Relaxed point defects in BaRbHf6N9 (Imm2)

Each is one defect in a periodic cell, named by the atoms that it adds and removes. Nearby atoms may have rearranged, and its site needn't be the most stable one. Unless it was free, the lattice is the bulk crystal's, which may come from another functional.

One interstitial He atom (Ba3HeHf18N27Rb3), relaxed in r2SCAN with the lattice free:
52
Lattice="-6.2147 5.43 6.1399 -6.2147 5.4301 -6.1399 -6.2147 -5.43 -6.1399" pbc="T T T"
Hf -8.288 -2.027 -8.182
Hf -12.429 2.015 -8.183
Hf -8.288 2.014 -8.182
N -14.501 2.632 -8.195
N -10.358 2.632 -8.195
Hf -14.503 3.446 -6.173
Hf -10.356 3.446 -6.173
N -8.287 -2.749 -6.121
Rb -10.362 -0.007 -6.129
Rb -6.215 -0.007 -6.13
N -12.429 2.736 -6.12
N -8.286 2.735 -6.121
N -14.503 5.423 -5.942
N -10.355 5.423 -5.942
N -6.215 5.423 -5.948
N -8.292 -0.007 -4.16
N -6.215 -2.749 -4.105
Hf -8.289 -1.958 -4.063
Hf -4.14 -1.958 -4.063
Hf -12.429 1.945 -4.059
Hf -8.289 1.944 -4.062
Hf -4.141 1.944 -4.062
N -14.501 2.738 -4.103
N -10.358 2.738 -4.103
N -6.215 2.735 -4.104
Ba -16.574 5.423 -4.112
Ba -12.429 5.423 -4.109
Ba -8.285 5.423 -4.112
N -14.503 5.423 -2.158
N -10.356 5.423 -2.158
N -6.215 5.423 -2.159
N -12.429 2.79 -2.054
N -8.286 2.784 -2.055
N -4.144 2.784 -2.055
N -12.429 8.057 -2.054
He -6.215 -0.035 -2.001
Hf -10.357 3.403 -2.042
Hf -6.215 3.402 -2.043
Hf -10.357 7.444 -2.042
Hf -12.429 1.971 -0.036
Hf -8.287 1.969 -0.034
Hf -4.142 1.969 -0.034
N -10.358 2.681 0.019
N -6.215 2.68 0.02
Rb -8.283 5.423 0.01
N -10.358 8.165 0.019
Hf -12.429 8.876 -0.036
N -8.286 2.678 2.036
N -4.144 2.678 2.036
N -10.352 5.423 1.979
N -6.215 5.423 1.99
Hf -6.215 3.472 2.081
